Relaxed point defects in Sr2RhCu (R3m)

Each is one defect in a periodic cell, named by the atoms that it adds and removes. Nearby atoms may have rearranged, and its site needn't be the most stable one. Unless it was free, the lattice is the bulk crystal's, which may come from another functional.

One Sr vacancy (Cu12Rh12Sr23, net moment 0.1 μB), relaxed in r2SCAN+rVV10:
47
Lattice="-8.4847 2.4493 -7.8441 -2.1212 -8.5726 -7.8441 8.4847 4.8986 31.3764" pbc="T T T"
Sr -8.474 -4.892 -7.843
Sr -4.218 -4.937 -7.841
Sr -6.384 -1.184 -7.841
Cu -6.359 -3.671 -5.887
Rh -4.242 -2.449 -5.886
Rh -2.125 -6.11 -5.84
Rh -6.354 1.215 -5.84
Sr -4.226 -4.91 -3.902
Sr -6.365 -1.205 -3.902
Sr -2.099 -3.626 0.011
Sr -4.189 -0.005 0.011
Rh 0.008 -4.87 1.956
Cu -4.247 -2.452 2.002
Cu -0.001 -2.407 1.961
Rh -2.136 -1.233 2.012
Cu -2.085 1.202 1.961
Rh -4.214 2.442 1.956
Sr -2.108 -3.654 3.948
Sr -4.218 0.001 3.948
Sr -0.004 -0.003 3.92
Sr 0.003 -2.45 7.853
Sr -2.12 1.227 7.853
Rh 2.116 -3.675 9.806
Cu -2.118 -1.223 9.846
Cu 2.138 -1.222 9.812
Rh 0.008 0.005 9.83
Cu 0.01 2.463 9.812
Rh -2.125 3.67 9.806
Sr 0.027 -2.465 11.776
Sr 2.149 1.24 11.771
Sr -2.121 1.256 11.776
Sr 2.068 -1.229 15.693
Sr -0.03 2.406 15.693
Sr 4.241 2.448 15.684
Cu -0.045 -0.026 17.639
Rh 2.088 1.205 17.637
Rh 4.242 -2.451 17.673
Cu 4.228 0.001 17.652
Cu 2.115 3.661 17.652
Rh -0.002 4.899 17.673
Sr 2.09 -1.222 19.624
Sr -0.013 2.421 19.624
Sr 4.23 2.442 19.629
Sr 6.363 3.673 23.546
Cu 6.362 1.226 25.526
Cu 4.242 4.897 25.526
Sr 6.348 3.665 27.475

One Rh vacancy (Cu12Rh11Sr24), relaxed in r2SCAN+rVV10:
47
Lattice="-8.4847 2.4493 -7.8441 -2.1212 -8.5726 -7.8441 8.4847 4.8986 31.3764" pbc="T T T"
Sr -8.434 -4.869 -7.827
Rh -2.133 -6.122 -5.873
Cu -6.333 -3.657 -5.864
Rh -4.215 -2.433 -5.875
Rh -6.368 1.214 -5.873
Sr -4.23 -4.891 -3.892
Sr -6.35 -1.218 -3.892
Sr -2.123 -3.672 -0.005
Sr -4.242 -0.002 -0.005
Sr -0.005 -0.003 -0.007
Rh 0.007 -4.901 1.973
Cu -4.245 -2.451 1.984
Cu -0.005 -2.448 1.979
Rh -2.125 -1.227 1.974
Cu -2.122 1.22 1.979
Rh -4.241 2.456 1.973
Sr -2.121 -3.674 3.962
Sr -4.242 0 3.962
Sr -0.009 -0.005 3.961
Sr -4.236 -2.446 7.831
Sr 0.006 -2.503 7.854
Sr -2.165 1.256 7.854
Rh 2.12 -3.674 9.817
Cu -2.152 -1.242 9.819
Cu 2.171 -1.249 9.826
Cu 0.003 2.504 9.826
Rh -2.121 3.673 9.817
Sr 0.003 -2.504 11.784
Sr -2.167 1.255 11.784
Sr 2.175 1.256 11.787
Sr 2.102 -1.218 15.678
Sr -0.003 2.429 15.678
Sr 4.234 2.445 15.687
Rh 4.254 -2.447 17.653
Cu -0.024 -0.014 17.666
Cu 4.223 0.007 17.661
Rh 2.093 1.208 17.654
Cu 2.117 3.654 17.661
Rh 0.008 4.908 17.653
Sr 2.11 -1.221 19.637
Sr -0.003 2.438 19.637
Sr 4.227 2.44 19.638
Sr 4.251 0.007 23.53
Sr 2.132 3.678 23.53
Cu 6.375 1.223 25.505
Cu 4.247 4.91 25.505
Sr 6.37 3.678 27.486

One Cu vacancy (Cu11Rh12Sr24, net moment 0.1 μB), relaxed in r2SCAN+rVV10:
47
Lattice="-8.4847 2.4493 -7.8441 -2.1212 -8.5726 -7.8441 8.4847 4.8986 31.3764" pbc="T T T"
Sr -4.232 -4.907 -7.832
Sr -6.365 -1.212 -7.832
Rh -2.149 -6.107 -5.879
Cu -6.371 -3.678 -5.871
Rh -4.249 -2.453 -5.877
Rh -6.364 1.193 -5.879
Sr -4.228 -4.905 -3.919
Sr -6.362 -1.209 -3.919
Sr -2.112 -3.668 -0.009
Sr -4.233 0.004 -0.009
Rh -0.011 -4.915 1.969
Cu -0.004 -2.468 1.974
Cu -4.23 -2.442 1.973
Rh -2.11 -1.218 1.966
Cu -2.139 1.23 1.974
Rh -4.262 2.448 1.969
Sr 0.067 0.039 3.885
Sr -2.116 -3.668 3.951
Sr -4.235 0.001 3.951
Sr -0.008 -2.455 7.839
Sr -2.13 1.22 7.839
Sr 2.117 1.222 7.84
Rh 2.139 -3.661 9.811
Cu -2.13 -1.23 9.822
Cu 2.11 -1.225 9.821
Rh -0.013 -0.008 9.816
Cu -0.005 2.44 9.821
Rh -2.101 3.683 9.811
Sr -0.008 -2.459 11.798
Sr -2.134 1.223 11.798
Sr 2.116 1.222 11.797
Sr -2.051 -1.184 15.744
Sr 2.062 -1.187 15.742
Sr 0.003 2.379 15.742
Sr 4.234 2.445 15.7
Rh 4.241 -2.446 17.658
Cu 4.267 0.008 17.661
Rh 2.155 1.244 17.652
Cu 2.141 3.691 17.661
Rh 0.002 4.895 17.658
Sr 2.057 -1.184 19.571
Sr 0.003 2.374 19.571
Sr 4.231 2.443 19.615
Sr 6.358 3.671 23.531
Cu 6.354 1.237 25.507
Cu 4.248 4.884 25.507
Sr 6.364 3.675 27.484
